Relaxed structures from a DFT study of an adatom of Au on free-standing monolayer 2H-MoS2

They can include metastable forms and reference structures, such as a clean host or a free molecule. Learned potentials proposed many of the starting structures, and made any amorphous part.

A slab (AuMo36S72, net moment 1 μB), relaxed in HSE06:
109
Lattice="18.902 0 0 -9.451 16.3696 0 0 0 19" pbc="T T F"
S 0 1.817 6.77
S 3.152 1.817 6.769
S 6.302 1.818 6.766
S 9.452 1.818 6.765
S 12.602 1.818 6.765
S 15.752 1.818 6.766
S -1.575 4.546 6.766
S 1.576 4.544 6.768
S 4.726 4.546 6.766
S 7.877 4.547 6.764
S 11.027 4.546 6.764
S 14.177 4.547 6.765
S -3.149 7.275 6.765
S 0.001 7.274 6.765
S 3.151 7.274 6.765
S 6.301 7.275 6.765
S 9.452 7.275 6.764
S 12.602 7.275 6.765
S -4.725 10.003 6.766
S -1.575 10.003 6.766
S 1.576 10.003 6.765
S 4.727 10.003 6.765
S 7.877 10.003 6.766
S 11.027 10.003 6.766
S -6.301 12.731 6.77
S -3.152 12.732 6.768
S 0 12.731 6.766
S 3.152 12.731 6.766
S 6.304 12.733 6.768
S 9.453 12.731 6.77
S -7.875 15.46 6.773
S -4.726 15.461 6.77
S -1.574 15.459 6.766
S 1.576 15.459 6.765
S 4.726 15.46 6.766
S 7.877 15.461 6.77
Mo -0.002 0.001 8.32
Mo 3.154 0.001 8.32
Mo 6.304 0 8.315
Mo 9.452 -0.001 8.313
Mo 12.602 -0.001 8.313
Mo 15.75 0 8.315
Mo -1.576 2.729 8.315
Mo 1.576 2.727 8.317
Mo 4.728 2.729 8.314
Mo 7.877 2.728 8.313
Mo 11.027 2.728 8.312
Mo 14.176 2.728 8.313
Mo -3.15 5.456 8.313
Mo 0 5.456 8.314
Mo 3.151 5.456 8.314
Mo 6.302 5.456 8.312
Mo 9.452 5.456 8.312
Mo 12.602 5.456 8.312
Mo -4.725 8.184 8.313
Mo -1.574 8.184 8.313
Mo 1.576 8.184 8.313
Mo 4.726 8.184 8.313
Mo 7.876 8.184 8.313
Mo 11.027 8.183 8.313
Mo -6.299 10.91 8.315
Mo -3.15 10.912 8.314
Mo 0.001 10.912 8.313
Mo 3.151 10.912 8.313
Mo 6.302 10.912 8.314
Mo 9.451 10.91 8.315
Mo -7.875 13.638 8.32
Mo -4.725 13.641 8.318
Mo -1.574 13.641 8.314
Mo 1.576 13.641 8.313
Mo 4.726 13.641 8.314
Mo 7.877 13.641 8.317
S -0.003 1.824 9.867
S 3.154 1.824 9.867
S 6.304 1.82 9.862
S 9.452 1.819 9.86
S 12.601 1.819 9.86
S 15.75 1.82 9.862
S -1.576 4.549 9.862
S 1.576 4.548 9.862
S 4.728 4.548 9.861
S 7.877 4.547 9.86
S 11.027 4.547 9.859
S 14.176 4.547 9.86
S -3.15 7.275 9.86
S 0.001 7.275 9.861
S 3.151 7.275 9.861
S 6.301 7.275 9.86
S 9.452 7.274 9.86
S 12.602 7.274 9.86
S -4.724 10.001 9.862
S -1.574 10.003 9.861
S 1.576 10.003 9.86
S 4.726 10.003 9.861
S 7.876 10.001 9.862
S 11.027 10 9.862
S -6.297 12.726 9.867
S -3.148 12.731 9.863
S 0.001 12.731 9.861
S 3.151 12.731 9.861
S 6.3 12.731 9.863
S 9.449 12.726 9.867
S -7.874 15.46 9.857
S -4.719 15.46 9.867
S -1.572 15.46 9.862
S 1.576 15.46 9.861
S 4.724 15.46 9.862
S 7.87 15.46 9.867
Au -7.828 15.46 12.236

A slab (AuMo36S72, charge -1), relaxed in r2SCAN+rVV10:
109
Lattice="19.0338 0 0 -9.5169 16.4837 0 0 0 19" pbc="T T F"
S 0.001 1.818 6.926
S 3.169 1.831 6.904
S 6.344 1.83 6.904
S 9.518 1.829 6.904
S 12.691 1.83 6.904
S 15.865 1.831 6.905
S -1.582 4.573 6.915
S 1.583 4.573 6.915
S 4.755 4.581 6.905
S 7.93 4.579 6.903
S 11.105 4.579 6.903
S 14.279 4.58 6.906
S -3.17 7.327 6.911
S 0 7.325 6.914
S 3.171 7.327 6.911
S 6.341 7.328 6.906
S 9.517 7.327 6.904
S 12.693 7.328 6.906
S -4.761 10.079 6.915
S -1.586 10.073 6.914
S 1.587 10.074 6.914
S 4.762 10.079 6.915
S 7.929 10.076 6.905
S 11.106 10.076 6.905
S -6.356 12.827 6.926
S -3.178 12.82 6.915
S 0.001 12.818 6.912
S 3.179 12.82 6.915
S 6.357 12.827 6.926
S 9.517 12.837 6.922
S -7.945 15.559 6.921
S -4.759 15.564 6.904
S -1.585 15.563 6.906
S 1.587 15.563 6.906
S 4.76 15.564 6.905
S 7.946 15.559 6.922
Mo 9.517 10.992 8.447
Mo -6.347 16.482 8.446
Mo 6.347 16.482 8.448
Mo 6.346 -0.001 8.459
Mo 12.689 -0.001 8.459
Mo 1.589 2.741 8.471
Mo 4.759 2.748 8.458
Mo 7.931 2.747 8.458
Mo 11.104 2.747 8.458
Mo 14.276 2.748 8.459
Mo 17.446 2.741 8.472
Mo -3.171 5.494 8.466
Mo 0.001 5.494 8.47
Mo 3.172 5.494 8.465
Mo 6.344 5.495 8.46
Mo 9.517 5.494 8.458
Mo 12.691 5.495 8.46
Mo -4.758 8.243 8.465
Mo -1.585 8.242 8.469
Mo 1.586 8.242 8.469
Mo 4.758 8.242 8.466
Mo 7.93 8.241 8.459
Mo 11.105 8.241 8.459
Mo -3.172 10.989 8.47
Mo 0 10.988 8.469
Mo 3.173 10.989 8.47
Mo 6.351 10.989 8.472
Mo 12.683 10.99 8.471
Mo -4.762 13.741 8.471
Mo -1.587 13.735 8.466
Mo 1.587 13.735 8.466
Mo 4.762 13.741 8.472
Mo 7.942 13.742 8.499
Mo 11.092 13.743 8.498
Mo 0 16.482 8.46
Mo 9.518 16.471 8.498
S 0.001 1.836 10.04
S 3.178 1.825 10.02
S 6.345 1.831 10.012
S 9.517 1.832 10.014
S 12.69 1.831 10.012
S 15.857 1.825 10.021
S -1.587 4.576 10.023
S 1.588 4.576 10.023
S 4.76 4.577 10.018
S 7.932 4.578 10.014
S 11.103 4.578 10.014
S 14.275 4.577 10.018
S -3.173 7.325 10.022
S 0 7.326 10.025
S 3.174 7.325 10.022
S 6.347 7.326 10.018
S 9.517 7.326 10.012
S 12.688 7.326 10.018
S -4.761 10.073 10.023
S -1.586 10.073 10.026
S 1.586 10.073 10.026
S 4.762 10.073 10.024
S 7.94 10.072 10.02
S 11.095 10.072 10.02
S -6.34 12.818 10.04
S -3.174 12.823 10.023
S 0 12.822 10.022
S 3.174 12.823 10.024
S 6.341 12.818 10.041
S -4.761 15.576 10.02
S -1.587 15.569 10.018
S 1.587 15.569 10.018
S 4.762 15.576 10.021
S 9.517 12.831 10.071
S -7.94 15.563 10.072
S 7.94 15.563 10.07
Au 9.528 14.656 12.097

A slab (AuMo36S72, charge -1), relaxed in HSE06:
109
Lattice="18.902 0 0 -9.451 16.3696 0 0 0 19" pbc="T T F"
S 9.451 1.817 6.85
S 7.874 4.548 6.85
S 11.028 4.548 6.85
S 0 1.802 6.879
S 3.146 1.816 6.857
S 6.298 1.817 6.852
S 12.604 1.817 6.852
S 15.756 1.816 6.857
S -1.572 4.54 6.864
S 1.572 4.54 6.864
S 4.721 4.548 6.854
S 14.181 4.548 6.854
S -3.148 7.276 6.859
S 0 7.274 6.862
S 3.149 7.276 6.859
S 6.298 7.278 6.854
S 9.451 7.278 6.852
S 12.604 7.278 6.854
S -4.73 10.01 6.864
S -1.576 10.004 6.862
S 1.576 10.004 6.862
S 4.73 10.01 6.864
S 7.876 10.009 6.857
S 11.026 10.009 6.857
S -6.315 12.74 6.879
S -3.158 12.732 6.864
S 0 12.73 6.859
S 3.158 12.732 6.864
S 6.315 12.74 6.879
S 9.451 12.752 6.876
S -7.893 15.45 6.876
S -4.73 15.458 6.857
S -1.576 15.456 6.854
S 1.576 15.456 6.854
S 4.73 15.458 6.857
S 7.893 15.45 6.876
Mo 6.301 0 8.4
Mo 9.451 -0.001 8.399
Mo 12.601 0 8.4
Mo 1.578 2.723 8.414
Mo 4.726 2.729 8.4
Mo 7.876 2.728 8.396
Mo 11.026 2.728 8.396
Mo 14.176 2.729 8.4
Mo 17.324 2.723 8.414
Mo -3.149 5.456 8.405
Mo 0 5.456 8.41
Mo 3.149 5.456 8.405
Mo 6.3 5.457 8.399
Mo 9.451 5.456 8.396
Mo 12.602 5.457 8.399
Mo -4.725 8.186 8.405
Mo -1.575 8.185 8.408
Mo 1.575 8.185 8.408
Mo 4.725 8.186 8.405
Mo 7.875 8.184 8.4
Mo 11.027 8.184 8.4
Mo -3.151 10.913 8.41
Mo 0 10.913 8.408
Mo 3.151 10.913 8.41
Mo 6.307 10.913 8.414
Mo 9.451 10.919 8.394
Mo 12.595 10.913 8.414
Mo -4.728 13.646 8.414
Mo -1.576 13.641 8.405
Mo 1.576 13.641 8.405
Mo 4.729 13.646 8.414
Mo 7.888 13.648 8.446
Mo 11.014 13.648 8.446
Mo -6.305 16.367 8.395
Mo 6.305 16.367 8.395
Mo 9.451 16.356 8.446
S 6.302 1.82 9.944
S 9.451 1.82 9.944
S 12.6 1.82 9.944
S 4.727 4.546 9.949
S 7.877 4.546 9.944
S 11.025 4.546 9.944
S 14.175 4.546 9.949
S 6.303 7.275 9.949
S 9.451 7.274 9.944
S 12.6 7.275 9.949
S -1.575 15.462 9.949
S 1.575 15.462 9.949
S 0 1.827 9.974
S 3.157 1.813 9.956
S 15.745 1.813 9.956
S -1.577 4.546 9.956
S 1.577 4.546 9.956
S -3.152 7.275 9.953
S 0 7.275 9.956
S 3.152 7.275 9.953
S -4.728 10.002 9.956
S -1.575 10.003 9.956
S 1.575 10.003 9.956
S 4.728 10.002 9.956
S 7.884 10.001 9.955
S 11.018 10.001 9.955
S -6.294 12.728 9.974
S -3.15 12.734 9.956
S 0 12.733 9.953
S 3.151 12.734 9.956
S 6.294 12.728 9.974
S 9.451 12.747 10.011
S -7.888 15.453 10.01
S -4.727 15.468 9.956
S 4.727 15.468 9.956
S 7.888 15.453 10.01
Au 9.45 14.543 12.15

A slab (AuMo36S72, charge -2, net moment 1 μB), relaxed in r2SCAN+rVV10:
109
Lattice="19.0338 0 0 -9.5169 16.4837 0 0 0 19" pbc="T T F"
S 0.014 1.823 6.897
S 3.182 1.835 6.877
S 6.357 1.838 6.871
S 9.531 1.837 6.869
S 12.707 1.836 6.871
S 15.882 1.836 6.876
S -1.568 4.577 6.884
S 1.598 4.579 6.883
S 4.768 4.587 6.873
S 7.944 4.586 6.869
S 11.12 4.588 6.869
S 14.293 4.587 6.873
S -3.155 7.335 6.879
S 0.014 7.332 6.882
S 3.185 7.333 6.879
S 6.357 7.337 6.874
S 9.531 7.337 6.872
S 12.706 7.335 6.873
S -4.749 10.088 6.884
S -1.573 10.08 6.882
S 1.603 10.082 6.882
S 4.777 10.088 6.883
S 7.945 10.086 6.876
S 11.118 10.087 6.876
S -6.344 12.835 6.897
S -3.165 12.829 6.883
S 0.014 12.826 6.879
S 3.195 12.828 6.883
S 6.374 12.837 6.898
S 9.531 12.846 6.895
S -7.931 15.567 6.894
S -4.749 15.572 6.876
S -1.573 15.571 6.873
S 1.603 15.572 6.873
S 4.777 15.572 6.875
S 7.961 15.566 6.895
Mo 3.182 0.004 8.42
Mo 6.359 0.007 8.425
Mo 9.532 0.006 8.424
Mo 12.705 0.006 8.425
Mo 15.88 0.004 8.42
Mo -1.574 2.747 8.44
Mo 1.602 2.748 8.44
Mo 4.773 2.754 8.425
Mo 7.945 2.754 8.421
Mo 11.118 2.754 8.421
Mo 14.292 2.755 8.425
Mo -3.158 5.5 8.431
Mo 0.015 5.5 8.436
Mo 3.186 5.5 8.431
Mo 6.358 5.502 8.424
Mo 9.531 5.502 8.421
Mo 12.705 5.502 8.424
Mo -4.745 8.25 8.431
Mo -1.571 8.249 8.434
Mo 1.601 8.249 8.434
Mo 4.774 8.251 8.431
Mo 7.945 8.25 8.425
Mo 11.119 8.25 8.425
Mo -6.337 10.998 8.44
Mo -3.159 10.998 8.436
Mo 0.015 10.996 8.434
Mo 3.189 10.997 8.436
Mo 6.367 10.997 8.44
Mo 9.531 11.001 8.421
Mo -4.748 13.748 8.44
Mo -1.573 13.744 8.431
Mo 1.603 13.743 8.431
Mo 4.777 13.75 8.44
Mo -7.927 13.751 8.469
Mo 7.958 13.751 8.469
Mo -9.502 16.477 8.469
S 0.014 1.844 10.008
S 3.193 1.833 9.987
S 6.361 1.84 9.976
S 9.531 1.84 9.975
S 12.703 1.838 9.975
S 15.871 1.833 9.987
S -1.573 4.583 9.987
S 1.604 4.585 9.988
S 4.774 4.585 9.981
S 7.947 4.584 9.975
S 11.117 4.586 9.975
S 14.287 4.585 9.981
S -3.158 7.333 9.984
S 0.014 7.334 9.988
S 3.188 7.331 9.984
S 6.362 7.333 9.98
S 9.531 7.333 9.975
S 12.702 7.331 9.981
S -4.747 10.08 9.987
S -1.572 10.08 9.988
S 1.602 10.081 9.988
S 4.775 10.081 9.988
S 7.953 10.077 9.988
S 11.111 10.079 9.987
S -6.326 12.825 10.008
S -3.157 12.831 9.988
S 0.014 12.83 9.984
S 3.188 12.83 9.988
S 6.356 12.826 10.007
S 9.531 12.837 10.037
S -7.923 15.571 10.038
S -4.746 15.583 9.987
S -1.572 15.577 9.98
S 1.602 15.578 9.98
S 4.774 15.583 9.988
S 7.953 15.57 10.037
Au 9.538 14.668 12.131

A slab (AuMo36S72, charge -2, net moment 3 μB), relaxed in r2SCAN+rVV10:
109
Lattice="19.0338 0 0 -9.5169 16.4837 0 0 0 19" pbc="T T F"
S -0.001 1.834 6.804
S 3.174 1.834 6.803
S 6.345 1.831 6.803
S 9.517 1.831 6.801
S 12.69 1.831 6.801
S 15.862 1.831 6.803
S -1.586 4.579 6.803
S 1.586 4.577 6.804
S 4.759 4.579 6.802
S 7.931 4.578 6.8
S 11.103 4.578 6.8
S 14.276 4.578 6.801
S -3.172 7.326 6.801
S 0.001 7.325 6.802
S 3.172 7.326 6.802
S 6.345 7.326 6.801
S 9.517 7.326 6.801
S 12.69 7.326 6.801
S -4.757 10.072 6.802
S -1.586 10.073 6.802
S 1.587 10.073 6.801
S 4.759 10.073 6.802
S 7.93 10.072 6.802
S 11.104 10.073 6.803
S -6.342 12.818 6.803
S -3.173 12.821 6.804
S 0 12.82 6.802
S 3.173 12.82 6.802
S 6.346 12.821 6.804
S 9.515 12.817 6.803
S -7.93 15.568 6.812
S -4.755 15.567 6.803
S -1.585 15.567 6.802
S 1.587 15.567 6.801
S 4.758 15.567 6.803
S 7.928 15.567 6.804
Mo 3.184 0.007 8.355
Mo 6.347 -0.001 8.355
Mo 9.518 0 8.352
Mo 12.688 0 8.353
Mo 15.859 -0.001 8.355
Mo 19.022 0.006 8.356
Mo -1.587 2.749 8.355
Mo 1.587 2.746 8.357
Mo 4.76 2.749 8.354
Mo 7.932 2.747 8.352
Mo 11.103 2.747 8.351
Mo 14.275 2.747 8.353
Mo -3.173 5.495 8.353
Mo 0.001 5.495 8.354
Mo 3.172 5.495 8.354
Mo 6.346 5.495 8.352
Mo 9.517 5.494 8.351
Mo 12.69 5.494 8.352
Mo -4.758 8.24 8.353
Mo -1.586 8.241 8.353
Mo 1.586 8.241 8.353
Mo 4.759 8.241 8.353
Mo 7.931 8.24 8.352
Mo 11.103 8.24 8.352
Mo -6.343 10.987 8.355
Mo -3.171 10.988 8.354
Mo 0 10.989 8.353
Mo 3.173 10.989 8.353
Mo 6.344 10.988 8.354
Mo 9.516 10.987 8.355
Mo -4.758 13.736 8.357
Mo -1.585 13.735 8.354
Mo 1.586 13.736 8.353
Mo 4.758 13.735 8.354
Mo 7.931 13.736 8.357
Mo 11.103 13.722 8.355
S -0.003 1.836 9.91
S 3.176 1.836 9.909
S 6.347 1.832 9.905
S 9.518 1.831 9.903
S 12.689 1.832 9.904
S 15.859 1.833 9.905
S -1.587 4.581 9.905
S 1.587 4.58 9.906
S 4.76 4.581 9.905
S 7.932 4.579 9.903
S 11.103 4.578 9.903
S 14.275 4.579 9.904
S -3.172 7.326 9.904
S 0.001 7.326 9.905
S 3.173 7.326 9.904
S 6.345 7.326 9.904
S 9.517 7.325 9.903
S 12.689 7.325 9.903
S -4.756 10.071 9.905
S -1.585 10.072 9.905
S 1.587 10.073 9.904
S 4.758 10.072 9.904
S 7.929 10.07 9.905
S 11.103 10.07 9.905
S -6.342 12.815 9.909
S -3.171 12.82 9.906
S 0.001 12.82 9.904
S 3.172 12.82 9.904
S 6.344 12.819 9.906
S 9.515 12.815 9.909
S -7.93 15.567 9.876
S -4.752 15.568 9.909
S -1.583 15.567 9.905
S 1.586 15.567 9.904
S 4.756 15.567 9.905
S 7.925 15.568 9.91
Au -7.922 15.564 12.2

A slab (AuMo36S72, charge +1), relaxed in HSE06:
109
Lattice="18.902 0 0 -9.451 16.3696 0 0 0 19" pbc="T T F"
S 9.452 1.82 6.848
S 12.602 1.82 6.848
S 7.877 4.547 6.849
S 11.027 4.547 6.847
S 14.176 4.547 6.848
S -3.151 7.275 6.848
S 0 7.274 6.848
S 3.151 7.274 6.848
S 6.302 7.275 6.848
S 9.452 7.275 6.849
S 12.601 7.275 6.849
S -1.576 10.004 6.848
S 1.576 10.003 6.847
S 4.728 10.004 6.848
S 0 12.733 6.848
S 3.152 12.733 6.848
S 1.576 15.461 6.848
S -0.005 1.823 6.862
S 3.156 1.823 6.862
S 6.302 1.819 6.857
S 15.751 1.819 6.857
S -1.577 4.548 6.853
S 1.576 4.544 6.856
S 4.728 4.548 6.853
S -4.725 10.001 6.853
S 7.877 10.002 6.853
S 11.027 10.003 6.858
S -6.299 12.725 6.862
S -3.152 12.733 6.856
S 6.304 12.733 6.856
S 9.451 12.726 6.862
S -7.875 15.46 6.892
S -4.719 15.462 6.862
S -1.573 15.461 6.853
S 4.724 15.461 6.853
S 7.87 15.462 6.862
Mo 3.177 0.015 8.419
Mo 6.309 0 8.408
Mo 9.454 0.002 8.398
Mo 12.599 0.002 8.398
Mo 15.744 0 8.408
Mo 18.876 0.015 8.419
Mo -1.579 2.735 8.408
Mo 1.575 2.729 8.41
Mo 4.73 2.735 8.408
Mo 7.879 2.73 8.4
Mo 11.027 2.729 8.396
Mo 14.174 2.73 8.4
Mo -3.153 5.458 8.398
Mo -0.001 5.458 8.4
Mo 3.152 5.458 8.4
Mo 6.304 5.458 8.398
Mo 9.452 5.456 8.396
Mo 12.601 5.456 8.396
Mo -4.725 8.182 8.398
Mo -1.575 8.184 8.396
Mo 1.576 8.185 8.395
Mo 4.727 8.184 8.396
Mo 7.877 8.182 8.398
Mo 11.027 8.181 8.4
Mo -6.296 10.906 8.408
Mo -3.149 10.911 8.4
Mo 0 10.913 8.395
Mo 3.151 10.913 8.395
Mo 6.301 10.911 8.401
Mo 9.447 10.906 8.408
Mo -4.724 13.641 8.41
Mo -1.572 13.642 8.4
Mo 1.576 13.642 8.396
Mo 4.724 13.642 8.4
Mo 7.875 13.641 8.411
Mo 11.027 13.611 8.42
S 9.455 1.82 9.946
S 12.598 1.821 9.946
S 7.88 4.549 9.946
S 11.027 4.547 9.944
S 14.174 4.549 9.946
S -1.58 4.558 9.95
S -3.15 7.275 9.946
S 0 7.279 9.945
S 3.151 7.279 9.945
S 6.301 7.275 9.946
S 9.451 7.271 9.947
S 12.602 7.271 9.946
S -1.572 10.002 9.945
S 1.576 10.004 9.943
S 4.723 10.002 9.945
S 0.003 12.73 9.945
S 3.148 12.73 9.945
S -7.875 15.46 9.901
S -1.563 15.459 9.95
S 1.576 15.46 9.945
S 4.714 15.459 9.95
S -0.01 1.837 9.959
S 3.161 1.837 9.959
S 6.311 1.824 9.953
S 15.742 1.824 9.952
S 1.575 4.555 9.951
S 4.731 4.558 9.95
S -4.718 9.994 9.95
S 7.869 9.994 9.95
S 11.027 9.992 9.953
S -6.289 12.714 9.959
S -3.142 12.728 9.951
S 6.294 12.728 9.951
S 9.441 12.714 9.959
S -4.704 15.46 9.959
S 7.855 15.46 9.959
Au -7.869 15.461 12.153

A slab (AuMo36S72, net moment 1 μB), relaxed in HSE06:
109
Lattice="18.902 0 0 -9.451 16.3696 0 0 0 19" pbc="T T F"
S 0 1.833 6.768
S 3.15 1.835 6.766
S 6.301 1.836 6.765
S 9.451 1.835 6.764
S 12.601 1.836 6.765
S 15.752 1.835 6.766
S -1.575 4.563 6.766
S 1.575 4.563 6.766
S 4.725 4.564 6.765
S 7.876 4.564 6.764
S 11.026 4.564 6.764
S 14.177 4.564 6.765
S -3.151 7.292 6.765
S 0 7.292 6.765
S 3.151 7.292 6.765
S 6.301 7.292 6.766
S 9.451 7.292 6.766
S 12.601 7.292 6.766
S -4.727 10.021 6.768
S -1.576 10.02 6.765
S 1.576 10.02 6.765
S 4.728 10.021 6.768
S 7.878 10.02 6.769
S 11.025 10.02 6.769
S -3.15 12.749 6.766
S 0 12.748 6.765
S 3.15 12.749 6.766
S 9.451 12.749 6.773
S -6.301 12.75 6.769
S 6.301 12.75 6.769
S -7.875 15.475 6.77
S -4.725 15.477 6.766
S -1.575 15.477 6.765
S 1.575 15.477 6.765
S 4.725 15.477 6.766
S 7.875 15.475 6.77
Mo 0 0.016 8.317
Mo 3.152 0.018 8.315
Mo 6.302 0.017 8.313
Mo 9.451 0.017 8.312
Mo 12.601 0.017 8.313
Mo 15.75 0.018 8.315
Mo -1.575 2.745 8.314
Mo 1.575 2.745 8.314
Mo 4.726 2.745 8.313
Mo 7.876 2.745 8.312
Mo 11.026 2.745 8.312
Mo 14.176 2.745 8.313
Mo -3.15 5.473 8.313
Mo 0 5.473 8.313
Mo 3.15 5.473 8.313
Mo 6.301 5.473 8.313
Mo 9.451 5.472 8.313
Mo 12.602 5.473 8.313
Mo -4.726 8.201 8.314
Mo -1.575 8.202 8.313
Mo 1.575 8.202 8.313
Mo 4.726 8.201 8.314
Mo 7.876 8.199 8.314
Mo 11.027 8.199 8.314
Mo -6.301 10.93 8.317
Mo -3.15 10.93 8.314
Mo 0 10.93 8.313
Mo 3.15 10.93 8.314
Mo 6.301 10.93 8.317
Mo 9.451 10.927 8.319
Mo -7.873 13.659 8.319
Mo -4.723 13.659 8.315
Mo -1.575 13.658 8.313
Mo 1.575 13.658 8.313
Mo 4.723 13.659 8.315
Mo 7.873 13.659 8.319
S 0 1.837 9.863
S 3.152 1.837 9.862
S 6.301 1.836 9.86
S 9.451 1.836 9.86
S 12.601 1.836 9.86
S 15.75 1.837 9.862
S -1.575 4.564 9.861
S 1.575 4.564 9.861
S 4.726 4.564 9.86
S 7.876 4.563 9.86
S 11.026 4.563 9.86
S 14.177 4.564 9.86
S -3.15 7.292 9.861
S 0 7.292 9.86
S 3.15 7.292 9.861
S 6.3 7.29 9.862
S 9.451 7.289 9.862
S 12.602 7.29 9.862
S -4.724 10.02 9.862
S -1.575 10.02 9.861
S 1.575 10.02 9.861
S 4.724 10.02 9.862
S 7.873 10.015 9.866
S 11.029 10.015 9.866
S -6.294 12.749 9.867
S -3.148 12.749 9.862
S 0 12.749 9.86
S 3.148 12.749 9.862
S 6.294 12.749 9.867
S 9.451 12.748 9.857
S -7.872 15.482 9.867
S -4.723 15.478 9.862
S -1.574 15.477 9.86
S 1.574 15.477 9.86
S 4.723 15.478 9.862
S 7.872 15.482 9.867
Au 9.455 12.737 12.236

A slab (AuMo36S72, net moment 1 μB), relaxed in HSE06:
109
Lattice="18.902 0 0 -9.451 16.3696 0 0 0 19" pbc="T T F"
S 0 1.817 6.769
S 3.151 1.816 6.769
S 6.301 1.818 6.765
S 9.451 1.819 6.762
S 12.602 1.819 6.762
S 15.752 1.819 6.764
S -1.575 4.546 6.763
S 1.576 4.544 6.766
S 4.726 4.546 6.763
S 7.876 4.547 6.762
S 11.027 4.547 6.761
S 14.177 4.547 6.762
S -3.15 7.275 6.762
S 0 7.274 6.762
S 3.151 7.274 6.762
S 6.301 7.275 6.762
S 9.451 7.275 6.762
S 12.602 7.275 6.762
S -4.726 10.004 6.764
S -1.576 10.004 6.762
S 1.576 10.003 6.762
S 4.727 10.004 6.762
S 7.877 10.004 6.763
S 11.027 10.004 6.765
S -6.302 12.732 6.769
S -3.153 12.733 6.766
S -0.001 12.732 6.762
S 3.152 12.732 6.762
S 6.304 12.733 6.766
S 9.454 12.732 6.769
S -7.875 15.46 6.774
S -4.727 15.462 6.769
S -1.576 15.46 6.764
S 1.575 15.46 6.762
S 4.726 15.46 6.763
S 7.878 15.462 6.769
Mo -0.002 0.001 8.32
Mo 3.153 0.001 8.32
Mo 6.303 0.001 8.313
Mo 9.452 0 8.31
Mo 12.601 0 8.31
Mo 15.75 0.001 8.313
Mo -1.577 2.73 8.313
Mo 1.575 2.727 8.316
Mo 4.728 2.73 8.313
Mo 7.877 2.729 8.31
Mo 11.027 2.728 8.309
Mo 14.176 2.729 8.31
Mo -3.15 5.457 8.31
Mo 0 5.456 8.311
Mo 3.151 5.456 8.311
Mo 6.301 5.457 8.31
Mo 9.451 5.456 8.309
Mo 12.602 5.456 8.309
Mo -4.725 8.184 8.31
Mo -1.575 8.185 8.309
Mo 1.576 8.185 8.309
Mo 4.726 8.185 8.309
Mo 7.876 8.184 8.31
Mo 11.027 8.184 8.31
Mo -6.3 10.91 8.313
Mo -3.15 10.913 8.311
Mo 0 10.913 8.309
Mo 3.151 10.913 8.309
Mo 6.301 10.913 8.311
Mo 9.451 10.91 8.313
Mo -7.876 13.638 8.32
Mo -4.726 13.642 8.317
Mo -1.575 13.641 8.311
Mo 1.576 13.641 8.309
Mo 4.726 13.641 8.311
Mo 7.877 13.642 8.316
S -0.003 1.825 9.866
S 3.154 1.825 9.866
S 6.304 1.821 9.86
S 9.452 1.819 9.857
S 12.601 1.819 9.857
S 15.749 1.821 9.86
S -1.576 4.549 9.859
S 1.575 4.549 9.86
S 4.727 4.55 9.859
S 7.877 4.548 9.857
S 11.027 4.547 9.856
S 14.176 4.548 9.857
S -3.15 7.275 9.857
S 0 7.276 9.857
S 3.151 7.276 9.857
S 6.301 7.275 9.857
S 9.451 7.274 9.857
S 12.602 7.274 9.857
S -4.724 10.001 9.859
S -1.574 10.003 9.858
S 1.576 10.003 9.857
S 4.725 10.003 9.857
S 7.875 10.001 9.859
S 11.026 10 9.86
S -6.297 12.726 9.866
S -3.148 12.731 9.861
S 0.001 12.731 9.858
S 3.15 12.731 9.857
S 6.299 12.731 9.86
S 9.448 12.726 9.866
S -7.876 15.46 9.858
S -4.718 15.46 9.866
S -1.572 15.46 9.859
S 1.576 15.46 9.857
S 4.723 15.46 9.859
S 7.869 15.46 9.866
Au -7.884 15.465 12.239
